Relaxed structures from a DFT study of these cases:
- Sn on Ga's site with added F near the interface of amorphous Al2O3 on amorphous InGaZnO4
- Sn on Ga's site near the interface of amorphous Al2O3 on amorphous InGaZnO4

They can include metastable forms and reference structures, such as a clean host or a free molecule. Learned potentials proposed many of the starting structures, and made any amorphous part.

A periodic cell (Al52FGa19In20O158SnZn20), relaxed in r2SCAN:
271
Lattice="11 0 0 0 11 0 0 0 25.6374" pbc="T T T"
O 7.592 9.491 0.243
Ga 8.309 3.757 0.32
O 0.296 9.928 0.253
In 2.584 3.954 0.498
Zn 6.951 0.261 0.684
Zn 3.571 0.543 0.683
O 5.722 7.197 0.667
Ga 5.707 5.31 1.081
O 8.989 5.329 1.101
In 3.596 7.521 1.083
O 1.41 7.727 1.141
In 9.431 9.103 1.069
O 5.865 3.235 1.185
In 10.968 6.15 1.173
O 3.852 5.392 1.324
O 3.107 2.208 1.644
O 9.082 2.66 1.62
Zn 10.983 2.898 1.645
O 3.364 9.816 1.596
O 0.418 0.98 1.76
Zn 1.488 9.654 1.846
O 0.941 4.466 2.181
O 5.835 0.289 2.353
O 9.66 7.545 2.537
O 8.816 10.601 2.498
Ga 5.806 2.117 2.578
O 6.409 5.563 2.868
Zn 8.46 5.815 2.954
Ga 10.388 0.312 3.118
O 4.324 7.707 3.093
Ga 2.857 2.023 3.435
Zn 8.861 2.866 3.521
O 0.418 9.73 3.496
In 4.295 9.884 3.488
O 1.071 6.707 3.699
O 7.16 2.088 3.84
O 4.607 2.683 3.9
Zn 4.992 4.703 3.96
Ga 1.339 4.862 3.97
Ga 10.761 7.977 3.963
O 2.927 0.361 4.16
In 7.412 10.93 4.165
O 9.358 4.546 4.254
Zn 2.896 7.113 4.268
In 6.062 7.342 4.293
O 1.644 2.992 4.37
O 10.101 1.465 4.525
O 6.044 9.412 4.478
O 3.206 5.179 4.552
O 7.951 6.905 5.001
Zn 1.616 10.194 5.029
O 2.962 8.831 5.119
Ga 5.738 2.429 5.508
O 6.169 4.245 5.525
O 8.788 10.073 5.526
Zn 0.119 2.92 5.664
O 10.689 8.114 5.761
O 0.841 4.878 5.886
In 8.274 4.989 5.949
O 6.678 0.948 6.001
O 5.048 6.82 6.091
In 2.791 4.026 6.355
In 9.764 0.528 6.583
O 4.158 2.324 6.589
In 8.712 8.236 6.616
Zn 0.299 6.511 6.714
O 0.838 10.753 6.72
In 3.887 8.287 6.924
Zn 2.751 0.921 7.075
O 9.732 2.611 7.08
O 1.503 2.512 7.188
Zn 5.634 5.372 7.324
O 4.136 10.399 7.278
O 9.419 6.256 7.359
O 1.767 7.643 7.585
O 7.011 8.811 7.719
In 6.379 10.842 7.692
O 7.423 4.401 7.779
Ga 0.815 9.256 7.828
O 3.967 4.52 8.01
O 8.467 0.392 8.289
In 8.039 2.535 8.54
O 10.116 8.923 8.472
Ga 4.395 2.726 8.557
O 6.038 1.883 8.693
In 0.229 3.043 8.786
Zn 8.527 5.499 8.981
O 4.181 8.324 9.047
O 3.318 1.16 9.131
O 5.906 6.122 9.187
Ga 3.867 10.212 9.173
O 1.93 9.75 9.299
O 10.937 1.138 9.592
Zn 2.182 7.577 9.555
In 6.309 8.157 9.568
O 9.426 3.815 9.664
O 5.687 10.403 9.742
Ga 9.971 7.874 10.014
Zn 1.643 0.518 10.06
O 1.641 3.863 10.069
O 8.288 7.075 10.129
In 9.337 0.068 10.263
Ga 4.64 5.343 10.251
O 4.481 3.488 10.351
O 0.43 6.844 10.354
Zn 6.006 1.169 10.64
O 7.935 1.589 10.642
O 3.166 6.447 10.749
Ga 2.901 3.035 11.238
O 9.838 9.314 11.223
In 1.101 5.254 11.624
O 2.206 1.365 11.732
In 9.132 2.938 11.694
Zn 7.447 6.26 11.808
Ga 4.195 7.647 11.845
O 5.889 8.506 11.769
O 3.215 9.375 11.835
O 5.435 5.962 11.91
O 4.989 1.52 12.251
O 0.015 3.376 12.338
O 8.254 4.673 12.403
O 9.979 0.88 12.544
Zn 3.657 0.151 12.631
O 2.795 4.263 12.587
Ga 0.758 1.302 12.963
O 8.35 7.718 13.043
Ga 9.881 8.823 13.005
Zn 4.279 5.157 13.383
O 0.548 8.103 13.412
Ga 2.223 8.936 13.365
O 7.686 2.332 13.55
O 3.425 7.304 13.475
O 0.332 5.516 13.583
Sn 6.684 8.617 13.596
Ga 5.822 2.317 13.656
O 1.636 10.767 13.769
O 6.993 10.502 13.943
Al 7.856 4.174 14.044
O 5.916 4.126 14.096
Al 0.059 3.866 14.158
F 4.624 10.501 14.288
In 8.802 0.739 14.396
O 0.949 2.349 14.404
O 9.655 9.828 14.503
Al 0.543 6.817 14.683
O 9.413 3.675 14.883
O 7.584 5.675 15.015
O 5.735 7.748 15.133
O 2.815 9.048 15.171
O 5.417 1.649 15.346
O 4.194 5.714 15.405
Al 3.626 7.465 15.355
Al 6.022 10.974 15.464
O 1.975 6.63 15.616
Al 1.874 10.466 15.575
Al 5.914 5.5 15.704
O 10.2 7.203 15.73
O 3.104 3.367 15.84
O 0.702 4.233 16
Al 1.401 2.455 16.149
Al 2.475 4.987 16.099
Al 9.875 8.975 16.057
O 7.723 0.321 16.176
Al 8.586 6.527 16.228
O 2.311 0.954 16.324
O 8.202 8.35 16.325
O 0.446 9.743 16.402
Al 4.612 2.768 16.479
O 10.659 1.868 16.677
Al 9.795 3.457 16.706
O 5.512 9.8 16.723
O 5.794 4.084 16.84
Al 6.527 8.291 16.88
O 8.929 5.067 17.221
O 8.102 2.736 17.3
O 6.751 6.45 17.253
O 3.966 7.672 17.284
Al 7.322 4.228 17.689
Al 7.899 1.065 17.757
O 2.768 10.163 17.794
O 2.524 5.213 17.861
Al 4.23 9.322 17.854
O 4.339 1.902 17.958
O 1.634 2.596 18.105
Al 1.024 9.601 18.097
Al 2.666 1.032 18.187
Al 2.76 6.873 18.352
O 10.36 3.525 18.549
O 1.393 7.94 18.527
Al 10.898 1.773 18.585
O 10.228 9.096 18.593
O 6.497 0.492 18.679
Al 1.179 4.288 18.691
O 6.723 8.514 18.676
O 9.319 0.774 18.762
O 0.895 0.216 18.858
O 0.154 5.752 18.919
Al 7.204 6.797 19.099
Al 9.493 5.051 19.207
O 8.953 6.841 19.243
Al 10.725 7.445 19.265
O 7.464 4.757 19.351
Al 5.146 1.494 19.507
O 4.578 9.343 19.658
Al 9.5 10.291 19.679
Al 6.4 9.964 19.808
O 3.371 0.895 19.936
O 3.467 6.747 19.967
O 5.959 6.404 20.32
O 1.899 4.255 20.385
O 0.457 1.929 20.456
O 6.008 2.808 20.468
O 8.014 10.122 20.525
Al 0.976 0.222 20.734
Al 6.168 4.641 20.794
Al 4.861 7.771 20.756
O 5.605 0.349 20.92
O 2.065 9.767 20.869
O 9.762 4.754 20.954
O 0.112 7.491 21.005
Al 3.762 10.46 20.972
Al 2.962 5.489 21.09
O 10.45 10.391 21.117
Al 1.304 2.999 21.496
O 6.216 8.764 21.495
O 4.4 4.591 21.654
Al 6.621 1.669 21.831
Al 0.063 5.8 21.819
Al 1.665 8.188 21.786
O 3.627 8.264 22.018
O 1.832 6.301 22.178
Al 7.607 9.611 22.161
O 8.282 2.356 22.263
O 7.2 4.873 22.311
Al 8.886 4.208 22.401
O 2.704 2.474 22.526
O 1.014 0.487 22.557
O 0.429 3.982 22.645
O 3.88 10.938 22.782
Al 4.162 3.379 22.927
Al 10.622 10.257 22.895
O 7.023 0.111 23.034
O 9.077 9.086 23.023
O 5.627 2.403 23.14
O 9.808 5.951 23.116
Al 2.486 0.868 23.325
O 0.777 8.869 23.293
O 5.041 6.459 23.616
Al 4.165 7.932 23.644
Al 6.593 5.773 23.721
Al 5.373 10.846 23.749
Al 9.298 7.472 23.788
Al 8.713 1.727 23.882
O 10.012 0.544 24.212
O 9.321 3.552 24.223
O 7.598 7.173 24.215
Al 0.106 3.954 24.342
O 5.382 9.141 24.267
O 4.08 3.493 24.695
O 2.849 8.066 24.777
O 2.161 0.552 24.987
Al 5.729 2.658 25.032
Al 1.064 8.406 25.025
O 6.705 4.617 25.106
O 5.213 0.824 25.24
O 7.514 1.963 25.193
O 1.013 5.164 25.221
Al 6.577 8.235 25.216
O 10.286 7.676 25.252
O 0.596 2.595 25.358
Al 0.456 0.761 25.519

A periodic cell (Al52FGa19In20O158SnZn20), relaxed in r2SCAN:
271
Lattice="11 0 0 0 11 0 0 0 25.6374" pbc="T T T"
O 7.586 9.491 0.219
O 0.294 9.925 0.241
Ga 8.312 3.77 0.319
In 2.581 3.953 0.495
Zn 6.976 0.267 0.69
Zn 3.578 0.539 0.688
O 5.722 7.196 0.671
In 9.422 9.098 1.05
Ga 5.701 5.306 1.081
O 8.98 5.339 1.116
In 3.591 7.517 1.076
O 1.403 7.726 1.143
O 5.856 3.235 1.174
In 10.96 6.153 1.194
O 3.846 5.391 1.315
O 3.099 2.206 1.641
O 9.09 2.667 1.605
Zn 10.99 2.898 1.639
O 3.349 9.812 1.594
O 0.418 0.978 1.746
Zn 1.472 9.649 1.847
O 0.939 4.465 2.183
O 5.819 0.288 2.342
O 8.785 10.626 2.436
O 9.632 7.564 2.542
Ga 5.784 2.12 2.567
O 6.388 5.552 2.871
Zn 8.444 5.828 2.974
Ga 10.358 0.315 3.08
O 4.29 7.69 3.089
Ga 2.836 2.025 3.432
Zn 8.839 2.886 3.501
O 0.381 9.735 3.487
In 4.262 9.869 3.493
O 1.011 6.701 3.702
O 7.151 2.092 3.812
O 4.585 2.684 3.888
Zn 4.966 4.699 3.97
Ga 1.308 4.857 3.981
Ga 10.719 7.993 3.984
In 7.367 10.919 4.108
O 2.904 0.359 4.15
Zn 2.845 7.103 4.235
O 9.351 4.547 4.262
In 6.028 7.318 4.291
O 1.618 2.986 4.367
O 10.08 1.472 4.481
O 6.02 9.385 4.452
O 3.176 5.177 4.556
O 7.927 6.88 4.987
Zn 1.585 10.21 5.019
O 2.907 8.818 5.095
O 8.755 10.043 5.445
Ga 5.708 2.422 5.495
O 6.156 4.231 5.521
Zn 0.101 2.928 5.662
O 10.649 8.119 5.79
O 6.605 0.903 5.932
O 0.822 4.879 5.897
In 8.262 4.968 5.966
O 5.027 6.807 6.096
In 2.769 4.023 6.372
In 9.715 0.542 6.47
O 4.134 2.313 6.576
In 8.652 8.223 6.587
Zn 0.255 6.496 6.744
O 0.762 10.746 6.688
In 3.809 8.249 6.903
O 9.694 2.622 7.037
Zn 2.725 0.919 7.057
O 1.472 2.499 7.179
O 4.097 10.377 7.227
Zn 5.618 5.37 7.343
O 9.375 6.273 7.383
O 1.702 7.638 7.592
In 6.324 10.811 7.632
O 6.999 8.793 7.73
O 7.399 4.399 7.787
Ga 0.745 9.247 7.799
O 3.966 4.492 8.011
O 8.414 0.395 8.148
In 8.037 2.53 8.539
Ga 4.397 2.701 8.55
O 10.068 9.011 8.584
O 6.044 1.854 8.663
In 0.19 3.042 8.78
Zn 8.485 5.491 9.028
O 4.137 8.299 8.999
O 3.306 1.143 9.097
Ga 3.832 10.188 9.121
O 5.893 6.093 9.218
O 1.897 9.777 9.218
O 10.895 1.15 9.615
Zn 2.181 7.643 9.597
In 6.269 8.13 9.579
O 9.394 3.79 9.663
O 5.654 10.367 9.692
Zn 1.608 0.521 10.012
O 1.642 3.851 10.017
In 9.328 10.907 10.002
Ga 9.947 7.868 10.104
O 8.276 7.052 10.196
Ga 4.655 5.29 10.296
O 4.492 3.429 10.353
O 0.439 6.877 10.357
Zn 6.084 1.109 10.585
O 8.015 1.467 10.603
O 3.146 6.384 10.719
Ga 2.87 3.018 11.183
O 9.765 9.338 11.274
In 1.143 5.281 11.593
O 2.251 1.323 11.688
In 9.152 2.817 11.74
O 5.83 8.418 11.718
O 3.053 9.26 11.661
Zn 7.445 6.281 11.946
Ga 4.143 7.546 11.869
O 5.391 5.896 11.979
O 5.124 1.305 12.231
O 10.988 3.523 12.275
Zn 3.752 10.986 12.298
O 8.161 4.576 12.393
O 2.798 4.213 12.552
O 10.09 0.969 12.729
Ga 0.879 1.262 12.989
O 8.196 7.845 13.138
Ga 9.764 8.939 13.084
Ga 2.219 8.969 13.344
Zn 4.377 4.86 13.39
O 0.485 8.213 13.426
O 3.304 7.337 13.473
O 0.452 5.576 13.594
Sn 6.462 8.772 13.61
Ga 5.98 1.965 13.693
O 7.825 2.205 13.699
F 4.655 9.816 13.671
O 1.69 10.772 13.807
O 5.893 3.806 14.018
Al 7.761 4.077 14.04
Al 0.058 3.933 14.074
O 6.956 10.554 14.19
O 0.986 2.437 14.349
O 9.618 9.921 14.597
Al 0.585 6.91 14.654
In 9.261 1.006 14.774
O 9.429 3.772 14.858
O 7.478 5.603 15.019
O 5.703 7.676 15.202
O 2.846 9.069 15.204
O 4.156 5.681 15.334
Al 3.607 7.462 15.322
O 5.425 1.469 15.433
Al 1.885 10.448 15.603
O 1.96 6.664 15.677
O 10.198 7.236 15.662
Al 6.369 0.015 15.79
O 3.099 3.362 15.831
Al 5.848 5.673 15.808
O 0.686 4.233 16.046
Al 1.41 2.484 16.098
Al 2.473 4.997 16.081
Al 8.618 6.512 16.085
Al 9.84 8.994 16.09
O 2.263 0.966 16.32
O 8 0.306 16.403
Al 4.634 2.759 16.428
O 8.19 8.283 16.359
O 0.439 9.742 16.421
O 10.553 1.865 16.51
Al 9.831 3.558 16.673
O 5.767 4.114 16.793
O 5.552 9.784 16.756
Al 6.52 8.244 16.917
O 8.94 5.144 17.198
O 8.094 2.821 17.292
O 6.684 6.416 17.331
O 3.975 7.665 17.29
Al 7.299 4.331 17.639
Al 4.218 9.32 17.84
O 2.766 10.181 17.783
Al 7.965 1.197 17.902
O 4.317 1.939 17.945
O 2.538 5.211 17.851
O 1.573 2.587 18.072
Al 1.018 9.612 18.107
Al 2.661 1.049 18.166
Al 2.75 6.879 18.335
O 10.355 3.534 18.508
O 1.387 7.954 18.539
O 10.213 9.119 18.601
O 6.504 0.548 18.666
Al 10.922 1.81 18.668
Al 1.179 4.314 18.658
O 6.741 8.515 18.703
O 0.89 0.227 18.867
O 9.362 0.875 18.893
O 0.146 5.764 18.906
Al 7.219 6.807 19.142
Al 9.484 5.065 19.212
O 7.477 4.771 19.34
O 8.96 6.852 19.314
Al 10.718 7.458 19.276
Al 5.131 1.529 19.494
O 4.578 9.361 19.643
Al 9.512 10.316 19.701
Al 6.399 9.978 19.805
O 3.359 0.919 19.924
O 3.471 6.757 19.95
O 5.963 6.41 20.345
O 1.904 4.263 20.359
O 0.481 1.943 20.477
O 6.014 2.82 20.464
O 8.011 10.163 20.524
Al 0.993 0.225 20.75
Al 4.859 7.783 20.744
Al 6.172 4.646 20.792
O 5.593 0.366 20.897
O 9.784 4.729 20.947
O 2.082 9.775 20.868
O 0.125 7.495 21.008
Al 3.774 10.487 20.958
Al 2.97 5.498 21.071
O 10.467 10.39 21.129
Al 1.329 3.025 21.499
O 6.216 8.786 21.479
O 4.4 4.595 21.643
Al 6.618 1.673 21.832
Al 0.073 5.802 21.817
Al 1.677 8.191 21.785
O 3.631 8.252 22.016
O 1.843 6.299 22.169
Al 7.608 9.622 22.156
O 8.285 2.356 22.262
O 7.206 4.874 22.307
Al 8.89 4.211 22.396
O 2.717 2.478 22.522
O 1.025 0.487 22.567
O 0.455 4.001 22.65
O 3.889 10.944 22.773
Al 4.168 3.394 22.927
Al 10.629 10.257 22.905
O 7.007 0.114 23.023
O 9.076 9.091 23.016
O 5.632 2.42 23.136
O 9.802 5.954 23.098
Al 2.499 0.874 23.328
O 0.782 8.866 23.291
O 5.04 6.444 23.624
Al 4.161 7.915 23.642
Al 6.597 5.769 23.719
Al 9.295 7.473 23.777
Al 5.37 10.834 23.755
Al 8.723 1.74 23.884
O 10.015 0.549 24.209
O 9.33 3.559 24.216
O 7.596 7.173 24.205
Al 0.114 3.961 24.343
O 5.372 9.129 24.262
O 4.079 3.495 24.694
O 2.843 8.051 24.772
O 2.172 0.551 24.987
Al 5.729 2.654 25.027
Al 1.06 8.398 25.024
O 6.714 4.619 25.106
O 5.215 0.822 25.236
O 7.518 1.966 25.188
O 1.004 5.173 25.231
O 10.281 7.67 25.244
Al 6.572 8.229 25.211
O 0.608 2.597 25.349
Al 0.464 0.76 25.512

A periodic cell (Al52FGa19In20O158SnZn20, charge +1, net moment 1 μB), relaxed in r2SCAN:
271
Lattice="11 0 0 0 11 0 0 0 25.6374" pbc="T T T"
O 7.574 9.457 0.217
O 0.279 9.896 0.229
Ga 8.298 3.729 0.296
In 2.574 3.928 0.481
Zn 6.952 0.229 0.682
Zn 3.554 0.52 0.688
O 5.71 7.158 0.662
In 9.411 9.06 1.036
Ga 5.688 5.274 1.079
O 8.973 5.309 1.063
In 3.582 7.492 1.081
O 1.392 7.697 1.126
O 5.846 3.211 1.176
In 10.948 6.127 1.158
O 3.836 5.365 1.314
O 3.075 2.187 1.644
O 9.079 2.642 1.595
Zn 10.979 2.875 1.617
O 3.349 9.792 1.603
O 0.417 0.957 1.713
Zn 1.472 9.62 1.819
O 0.927 4.446 2.17
O 5.82 0.262 2.355
O 8.775 10.579 2.437
O 9.616 7.522 2.541
Ga 5.789 2.096 2.568
O 6.397 5.53 2.878
Zn 8.443 5.788 2.913
Ga 10.356 0.286 3.027
O 4.295 7.678 3.098
Ga 2.82 2.008 3.435
Zn 8.838 2.863 3.492
O 0.376 9.711 3.454
In 4.265 9.857 3.502
O 1.048 6.729 3.685
O 7.149 2.074 3.823
O 4.582 2.665 3.882
Ga 1.332 4.884 3.93
Zn 5 4.664 3.986
Ga 10.717 7.974 3.963
In 7.353 10.882 4.093
O 2.888 0.345 4.161
O 9.358 4.555 4.201
Zn 2.867 7.119 4.274
In 6.032 7.289 4.306
O 10.124 1.457 4.413
O 1.639 3.006 4.406
O 3.209 5.188 4.53
O 6.021 9.347 4.459
Zn 1.563 10.152 4.983
O 7.907 6.869 5.079
O 2.941 8.823 5.153
Ga 5.697 2.366 5.481
O 8.72 10.046 5.493
O 6.152 4.173 5.58
Zn 0.006 3.073 5.657
O 0.833 4.952 5.835
O 10.696 8.199 5.769
O 6.529 0.816 5.897
In 8.301 4.903 5.947
O 5.064 6.826 6.164
In 2.72 3.978 6.262
In 9.7 0.627 6.367
O 4.043 2.266 6.516
In 8.667 8.233 6.608
O 9.379 2.754 6.703
Zn 0.366 6.588 6.696
O 0.823 10.81 6.682
Zn 2.578 0.927 7
In 3.871 8.289 6.964
O 1.322 2.593 7.189
O 9.499 6.316 7.305
O 4.214 10.381 7.295
Zn 5.673 5.379 7.371
O 1.759 7.708 7.655
In 6.364 10.819 7.676
O 7.44 4.556 7.848
Ga 0.808 9.316 7.807
O 3.934 4.446 7.909
O 7.08 8.839 7.979
O 8.468 0.482 8.091
Ga 4.352 2.587 8.435
In 8.106 2.626 8.45
O 6.085 1.897 8.505
O 10.117 9.113 8.56
Zn 8.784 5.505 8.905
O 3.17 1.171 8.953
In 0.474 3.213 8.989
O 4.172 8.401 9.092
Ga 3.821 10.29 9.161
O 5.546 5.985 9.322
O 1.889 9.825 9.315
O 9.549 3.819 9.577
O 10.904 1.312 9.7
Ga 3.912 5.098 9.733
Zn 2.212 7.789 9.735
In 6.232 7.895 9.66
O 1.925 4.386 9.819
In 9.354 10.971 9.913
O 5.455 10.678 10.023
Zn 1.607 0.583 10.098
O 8.434 7.023 10.095
Ga 10.054 7.99 10.066
O 4.484 3.339 10.212
Zn 6.078 1.538 10.514
O 8.03 1.557 10.526
O 0.499 7.002 10.473
O 3.195 6.454 10.845
O 9.771 9.436 11.245
In 1.376 5.306 11.645
O 2.188 1.428 11.685
Ga 3.516 2.685 11.672
In 9.291 2.729 11.693
Zn 8.497 6.048 11.744
O 5.975 8.52 11.784
O 3.36 9.287 11.802
Ga 4.241 7.486 12.011
Zn 5.016 10.344 11.973
O 5.027 1.65 12.197
O 10.975 3.748 12.198
O 8.125 4.381 12.328
O 3.045 4.178 12.555
O 5.585 6.229 12.663
O 10.175 1.044 12.762
O 8.659 7.534 13.01
Ga 9.937 8.978 13.035
Ga 0.996 1.227 13.066
O 0.628 8.266 13.399
Ga 2.368 9.115 13.371
Zn 4.422 4.925 13.581
O 0.735 5.574 13.649
O 3.263 7.357 13.564
Sn 6.739 7.575 13.582
O 7.793 2.118 13.727
Ga 5.936 1.997 13.787
O 5.605 10.808 13.809
O 1.594 10.741 13.949
Al 0.084 3.992 14.032
Al 7.761 4.032 14.026
O 5.946 3.82 14.132
O 1.053 2.539 14.298
F 7.11 9.438 14.322
Al 0.706 6.972 14.629
O 9.627 9.907 14.556
In 9.307 1.009 14.773
O 9.432 3.85 14.791
O 7.465 5.753 14.917
O 3.141 9.215 15.171
O 5.679 7.544 15.344
O 4.109 5.662 15.445
Al 3.636 7.485 15.4
O 5.349 1.488 15.514
O 10.238 7.188 15.564
Al 6.145 10.866 15.573
Al 1.974 10.412 15.715
O 1.968 6.765 15.795
O 3.066 3.388 15.874
Al 5.807 5.688 15.953
Al 9.888 8.932 16.018
Al 1.403 2.499 16.078
O 0.647 4.241 16.087
Al 2.427 5.032 16.125
Al 8.69 6.469 16.091
O 7.791 0.244 16.153
O 2.248 0.988 16.342
O 10.528 1.853 16.374
O 8.268 8.213 16.405
O 0.489 9.628 16.416
Al 4.58 2.772 16.504
Al 9.829 3.538 16.639
O 5.536 9.722 16.754
O 5.761 4.104 16.858
Al 6.581 8.242 16.944
O 8.891 5.071 17.148
O 8.074 2.724 17.189
O 3.956 7.639 17.34
O 6.705 6.402 17.388
Al 7.87 1.069 17.729
Al 7.314 4.211 17.678
O 2.734 10.144 17.726
O 2.514 5.184 17.893
Al 4.206 9.294 17.851
O 4.254 1.956 18.011
O 1.499 2.558 18.08
Al 0.987 9.548 18.139
Al 2.611 1.037 18.189
Al 2.741 6.848 18.377
O 10.274 3.469 18.494
O 6.461 0.5 18.644
O 1.378 7.906 18.601
O 10.21 9.06 18.63
O 9.313 0.761 18.715
Al 10.865 1.768 18.701
Al 1.149 4.278 18.666
O 6.779 8.512 18.72
O 0.867 0.194 18.853
O 0.097 5.703 18.889
Al 7.218 6.789 19.151
Al 9.454 4.997 19.262
O 8.947 6.787 19.339
Al 10.698 7.399 19.304
O 7.504 4.67 19.36
Al 5.101 1.48 19.512
O 4.565 9.315 19.639
Al 9.475 10.279 19.677
Al 6.383 9.958 19.812
O 3.313 0.84 19.937
O 3.474 6.71 19.981
O 5.965 6.356 20.332
O 1.875 4.225 20.367
O 0.429 1.902 20.48
O 5.988 2.771 20.47
O 7.989 10.184 20.537
Al 0.98 0.181 20.74
Al 6.162 4.592 20.794
Al 4.862 7.732 20.754
O 2.04 9.713 20.846
O 5.569 0.321 20.899
O 9.791 4.664 20.977
O 0.105 7.423 21.031
Al 3.741 10.401 20.977
Al 2.96 5.446 21.086
O 10.437 10.374 21.107
Al 1.308 2.975 21.499
O 6.224 8.739 21.464
O 4.392 4.545 21.644
Al 6.603 1.626 21.828
Al 1.659 8.142 21.783
Al 0.078 5.742 21.853
O 3.632 8.269 22.005
O 1.852 6.269 22.187
Al 7.598 9.592 22.155
O 8.264 2.314 22.253
O 7.189 4.834 22.307
Al 8.863 4.16 22.406
O 2.706 2.43 22.505
O 1.016 0.445 22.551
O 0.479 3.973 22.66
O 3.873 10.903 22.778
Al 4.155 3.341 22.921
Al 10.611 10.22 22.886
O 6.998 0.08 23.03
O 9.067 9.05 23.003
O 5.616 2.364 23.137
O 9.796 5.902 23.12
Al 2.485 0.834 23.32
O 0.769 8.834 23.28
O 5.027 6.431 23.586
Al 4.15 7.904 23.634
Al 6.575 5.74 23.71
Al 9.281 7.433 23.769
Al 5.356 10.813 23.759
Al 8.698 1.687 23.872
O 10.002 0.511 24.191
O 9.317 3.51 24.201
O 7.582 7.14 24.198
Al 0.096 3.932 24.34
O 5.367 9.105 24.26
O 4.066 3.458 24.687
O 2.838 8.036 24.77
O 2.158 0.518 24.979
Al 5.717 2.626 25.025
Al 1.052 8.373 25.011
O 6.689 4.583 25.093
O 5.201 0.793 25.248
O 7.504 1.932 25.185
O 0.999 5.143 25.219
O 10.27 7.643 25.234
Al 6.561 8.196 25.205
O 0.597 2.568 25.336
Al 0.449 0.731 25.49
